Relaxed crystal structures

VMnFe2 (Fm-3m), relaxed in r2SCAN:
{"group": "Fm-3m", "cell": {"a": 5.82}, "sites": [["V", "4a", 0, 0, 0], ["Mn", "4b", 0.5, 0.5, 0.5], ["Fe", "8c", 0.25, 0.25, 0.25]]}

VMnFe6 (P4/mmm), relaxed in r2SCAN:
{"group": "P4/mmm", "cell": {"a": 4.055, "c": 5.906}, "sites": [["V", "1a", 0, 0, 0], ["Mn", "1d", 0.5, 0.5, 0.5], ["Fe", "1c", 0.5, 0.5, 0], ["Fe", "1b", 0, 0, 0.5], ["Fe", "4i", 0, 0.5, 0.2435]]}

MnFe5Si2 (P4/mmm), relaxed in r2SCAN:
{"group": "P4/mmm", "cell": {"a": 4.016, "c": 5.525}, "sites": [["Mn", "1a", 0, 0, 0], ["Fe", "1d", 0.5, 0.5, 0.5], ["Si", "1c", 0.5, 0.5, 0], ["Si", "1b", 0, 0, 0.5], ["Fe", "4i", 0, 0.5, 0.2488]]}

V2MnFe5 (P4/mmm), relaxed in r2SCAN:
{"group": "P4/mmm", "cell": {"a": 4.096, "c": 5.82}, "sites": [["Mn", "1a", 0, 0, 0], ["Fe", "1d", 0.5, 0.5, 0.5], ["V", "1c", 0.5, 0.5, 0], ["V", "1b", 0, 0, 0.5], ["Fe", "4i", 0, 0.5, 0.2554]]}

TiVMnFe5 (P4/mmm), relaxed in r2SCAN:
{"group": "P4/mmm", "cell": {"a": 4.112, "c": 5.869}, "sites": [["Mn", "1a", 0, 0, 0], ["Fe", "1d", 0.5, 0.5, 0.5], ["V", "1c", 0.5, 0.5, 0], ["Ti", "1b", 0, 0, 0.5], ["Fe", "4i", 0, 0.5, 0.2496]]}

VMnFe2 (F-43m), relaxed in r2SCAN:
{"group": "F-43m", "cell": {"a": 5.816}, "sites": [["V", "4a", 0, 0, 0], ["Fe", "4b", 0.5, 0.5, 0.5], ["Mn", "4c", 0.25, 0.25, 0.25], ["Fe", "4d", 0.75, 0.75, 0.75]]}
